Relaxed crystal structures

La3Pd3Au2 (P-62m), relaxed in r2SCAN:
{"group": "P-62m", "cell": {"a": 7.294, "c": 4.095}, "sites": [["La", "3f", 0.3373, 0, 0], ["Pd", "3g", 0.7729, 0, 0.5], ["Au", "2d", "1/3", "2/3", 0.5]]}

PmPd2Au4 (I4/mmm), relaxed in r2SCAN:
{"group": "I4/mmm", "cell": {"a": 6.986, "c": 5.372}, "sites": [["Pm", "2a", 0, 0, 0], ["Pd", "4d", 0, 0.5, 0.25], ["Au", "8h", 0.302, 0.302, 0]]}

Pd2AuSn2 (P3m1), relaxed in r2SCAN:
{"group": "P3m1", "cell": {"a": 4.462, "c": 5.658}, "sites": [["Pd", "1a", 0, 0, 0], ["Pd", "1b", "1/3", "2/3", 0.2664], ["Au", "1a", 0, 0, 0.5133], ["Sn", "1b", "1/3", "2/3", 0.7555], ["Sn", "1c", "2/3", "1/3", 0.1817]]}

Pd2AuSn2 (P3m1), relaxed in LDA:
{"group": "P3m1", "cell": {"a": 4.403, "c": 5.55}, "sites": [["Pd", "1a", 0, 0, 0], ["Pd", "1b", "1/3", "2/3", 0.2658], ["Au", "1a", 0, 0, 0.5113], ["Sn", "1b", "1/3", "2/3", 0.7555], ["Sn", "1c", "2/3", "1/3", 0.1833]]}

PrPdAu (C2/m), relaxed in r2SCAN:
{"group": "C2/m", "cell": {"a": 10.398, "b": 4.216, "c": 7.393, "beta": 124.4}, "sites": [["Pr", "4i", 0.0477, 0, 0.2922], ["Pd", "4i", 0.351, 0, 0.33], ["Au", "4i", 0.3347, 0, 0.9185]]}

Pd3AuPb2Bi2 (Cm), relaxed in r2SCAN:
{"group": "Cm", "cell": {"a": 7.385, "b": 8.793, "c": 5.719, "beta": 109.43}, "sites": [["Pd", "2a", 0, 0, 0], ["Pd", "4b", 0.0453, 0.2548, 0.3411], ["Au", "2a", 0.4116, 0, 0.0036], ["Pb", "2a", 0.3107, 0, 0.4612], ["Pb", "2a", 0.8361, 0, 0.4628], ["Bi", "4b", 0.1829, 0.2777, 0.8927]]}

Pd3AuSn2 (P-3m1), relaxed in r2SCAN:
{"group": "P-3m1", "cell": {"a": 4.575, "c": 5.736}, "sites": [["Pd", "1a", 0, 0, 0], ["Pd", "2d", "1/3", "2/3", 0.2827], ["Au", "1b", 0, 0, 0.5], ["Sn", "2d", "1/3", "2/3", 0.7873]]}

YPd4Au7 (P-1), relaxed in r2SCAN:
{"group": "P-1", "cell": {"a": 5.838, "b": 6.41, "c": 6.498, "alpha": 72.51, "beta": 63.87, "gamma": 76.77}, "sites": [["Y", "1a", 0, 0, 0], ["Pd", "2i", 0.1644, 0.6749, 0.3368], ["Pd", "2i", 0.4162, 0.6646, 0.8331], ["Au", "1d", 0.5, 0, 0], ["Au", "2i", 0.0893, 0.3484, 0.1701], ["Au", "2i", 0.2539, 0.0011, 0.4939], ["Au", "2i", 0.3369, 0.3369, 0.6624]]}

Pd5AuIn3 (P63/mcm), relaxed in r2SCAN:
{"group": "P6_3/mcm", "cell": {"a": 7.923, "c": 5.626}, "sites": [["Pd", "4d", "1/3", "2/3", 0], ["Pd", "6g", 0.3093, 0, 0.25], ["Au", "2b", 0, 0, 0], ["In", "6g", 0.64, 0, 0.25]]}

Pd5AuIn3 (P63/mcm), relaxed in LDA:
{"group": "P6_3/mcm", "cell": {"a": 7.792, "c": 5.522}, "sites": [["Pd", "4d", "1/3", "2/3", 0], ["Pd", "6g", 0.3103, 0, 0.25], ["Au", "2b", 0, 0, 0], ["In", "6g", 0.6413, 0, 0.25]]}

Ca2Pd3Au (R-3m), relaxed in r2SCAN:
{"group": "R-3m", "cell": {"a": 5.49, "c": 13.346}, "sites": [["Ca", "6c", 0, 0, 0.3757], ["Pd", "9d", 0.5, 0, 0.5], ["Au", "3a", 0, 0, 0]]}

Pd6Au3Pb (P21/m), relaxed in r2SCAN:
{"group": "P2_1/m", "cell": {"a": 7.608, "b": 4.662, "c": 10.033, "beta": 111.74}, "sites": [["Pd", "2e", 0.0405, 0.25, 0.4288], ["Pd", "2e", 0.1359, 0.25, 0.7204], ["Pd", "2e", 0.2331, 0.25, 0.0296], ["Pd", "2e", 0.4354, 0.25, 0.6271], ["Pd", "2e", 0.6357, 0.25, 0.2278], ["Pd", "2e", 0.8306, 0.25, 0.8267], ["Au", "2e", 0.3476, 0.25, 0.3332], ["Au", "2e", 0.5208, 0.25, 0.9203], ["Au", "2e", 0.7433, 0.25, 0.5275], ["Pb", "2e", 0.9324, 0.25, 0.1337]]}

PrPd3Au2 (P6/mmm), relaxed in r2SCAN:
{"group": "P6/mmm", "cell": {"a": 5.465, "c": 4.471}, "sites": [["Pr", "1a", 0, 0, 0], ["Pd", "3g", 0.5, 0, 0.5], ["Au", "2c", "1/3", "2/3", 0]]}

Cs2Pd2Au (R-3m), relaxed in r2SCAN:
{"group": "R-3m", "cell": {"a": 4.682, "c": 33.255}, "sites": [["Cs", "6c", 0, 0, 0.4181], ["Pd", "6c", 0, 0, 0.3262], ["Au", "3a", 0, 0, 0]]}

CaPd3Au2 (P6/mmm), relaxed in r2SCAN:
{"group": "P6/mmm", "cell": {"a": 5.392, "c": 4.516}, "sites": [["Ca", "1a", 0, 0, 0], ["Pd", "3g", 0.5, 0, 0.5], ["Au", "2c", "1/3", "2/3", 0]]}

YPd3Au2 (P6/mmm), relaxed in r2SCAN:
{"group": "P6/mmm", "cell": {"a": 5.358, "c": 4.508}, "sites": [["Y", "1a", 0, 0, 0], ["Pd", "3g", 0.5, 0, 0.5], ["Au", "2c", "1/3", "2/3", 0]]}
